Relaxed structures: CaWO4

In CaWO4, every W atom was replaced by Mo or Te. Each began in the structure of CaWO4, and the atoms and the lattice relaxed within its symmetry.

CaWO4 (P2/c), relaxed in AM05 (VASP):
{"group": "P2/c", "cell": {"a": 5.161, "b": 5.835, "c": 5.152, "beta": 93.3}, "sites": [["Ca", "2e", 0, 0.2069, 0.75], ["O", "4g", 0.2592, 0.1264, 0.1197], ["O", "4g", 0.2979, 0.4103, 0.5368], ["W", "2f", 0.5, 0.3235, 0.25]]}

CaMoO4 (P2/c), relaxed in r2SCAN (our DFT code):
{"group": "P2/c", "cell": {"a": 4.945, "b": 5.572, "c": 5.571, "beta": 90.01}, "sites": [["Ca", "2e", 0, 0.2502, 0.75], ["Mo", "2f", 0.5, 0.2498, 0.25], ["O", "4g", 0.2687, 0.0764, 0.0763], ["O", "4g", 0.2688, 0.4235, 0.4235]]}

CaMoO4 (P2/c), relaxed in AM05 (VASP):
{"group": "P2/c", "cell": {"a": 4.932, "b": 5.575, "c": 5.576, "beta": 90.0}, "sites": [["Ca", "2e", 0, 0.2499, 0.75], ["Mo", "2f", 0.5, 0.2497, 0.25], ["O", "4g", 0.2689, 0.0766, 0.0766], ["O", "4g", 0.2691, 0.4232, 0.423]]}

CaMoO4 (P2/c), relaxed in r2SCAN+D3(BJ)-ATM (our DFT code):
{"group": "P2/c", "cell": {"a": 4.938, "b": 5.546, "c": 5.547, "beta": 90.0}, "sites": [["Ca", "2e", 0, 0.2501, 0.75], ["Mo", "2f", 0.5, 0.25, 0.25], ["O", "4g", 0.2685, 0.4243, 0.4243], ["O", "4g", 0.2685, 0.0757, 0.0757]]}

CaMoO4 (P2/c), relaxed in HSE06 (our DFT code):
{"group": "P2/c", "cell": {"a": 4.931, "b": 5.62, "c": 5.617, "beta": 90.02}, "sites": [["Ca", "2e", 0, 0.2499, 0.75], ["Mo", "2f", 0.5, 0.25, 0.25], ["O", "4g", 0.2704, 0.0793, 0.0789], ["O", "4g", 0.2706, 0.421, 0.4207]]}

CaTeO4 (P2/c), relaxed in AM05 (VASP):
{"group": "P2/c", "cell": {"a": 5.189, "b": 5.858, "c": 5.25, "beta": 94.3}, "sites": [["Ca", "2e", 0, 0.176, 0.75], ["O", "4g", 0.2526, 0.1361, 0.1206], ["O", "4g", 0.3001, 0.4057, 0.5546], ["Te", "2f", 0.5, 0.3419, 0.25]]}

CaTeO4 (P2/c), held on the lattice of CaWO4, relaxed in r2SCAN (our DFT code):
{"group": "P2/c", "cell": {"a": 5.161, "b": 5.715, "c": 5.189, "beta": 94.26}, "sites": [["Ca", "2e", 0, 0.182, 0.75], ["O", "4g", 0.2552, 0.1287, 0.119], ["O", "4g", 0.2991, 0.4076, 0.5519], ["Te", "2f", 0.5, 0.3371, 0.25]]}

CaTeO4 (P2/c), held on the lattice of CaWO4, relaxed in PBEsol (our DFT code):
{"group": "P2/c", "cell": {"a": 5.147, "b": 5.752, "c": 5.152, "beta": 93.81}, "sites": [["Ca", "2e", 0, 0.1813, 0.75], ["O", "4g", 0.2542, 0.1271, 0.1179], ["O", "4g", 0.296, 0.4087, 0.5536], ["Te", "2f", 0.5, 0.3355, 0.25]]}

CaTeO4 (P2/c), held on the lattice of CaWO4, relaxed in AM05 (VASP):
{"group": "P2/c", "cell": {"a": 5.161, "b": 5.832, "c": 5.153, "beta": 93.33}, "sites": [["Ca", "2e", 0, 0.1772, 0.75], ["O", "4g", 0.2534, 0.1328, 0.1199], ["O", "4g", 0.2981, 0.4078, 0.5574], ["Te", "2f", 0.5, 0.3386, 0.25]]}

CaTeO4 (P2/c), held on the lattice of CaWO4, relaxed in r2SCAN+D3(BJ)-ATM (our DFT code):
{"group": "P2/c", "cell": {"a": 5.145, "b": 5.644, "c": 5.198, "beta": 94.77}, "sites": [["Ca", "2e", 0, 0.1855, 0.75], ["O", "4g", 0.2553, 0.1243, 0.1174], ["O", "4g", 0.2975, 0.4086, 0.5484], ["Te", "2f", 0.5, 0.3354, 0.25]]}

CaTeO4 (P2/c), held on the lattice of CaWO4, relaxed in HSE06 (our DFT code):
{"group": "P2/c", "cell": {"a": 5.162, "b": 5.856, "c": 5.143, "beta": 92.89}, "sites": [["Ca", "2e", 0, 0.1744, 0.75], ["O", "4g", 0.2557, 0.1398, 0.1223], ["O", "4g", 0.3033, 0.4064, 0.5596], ["Te", "2f", 0.5, 0.342, 0.25]]}
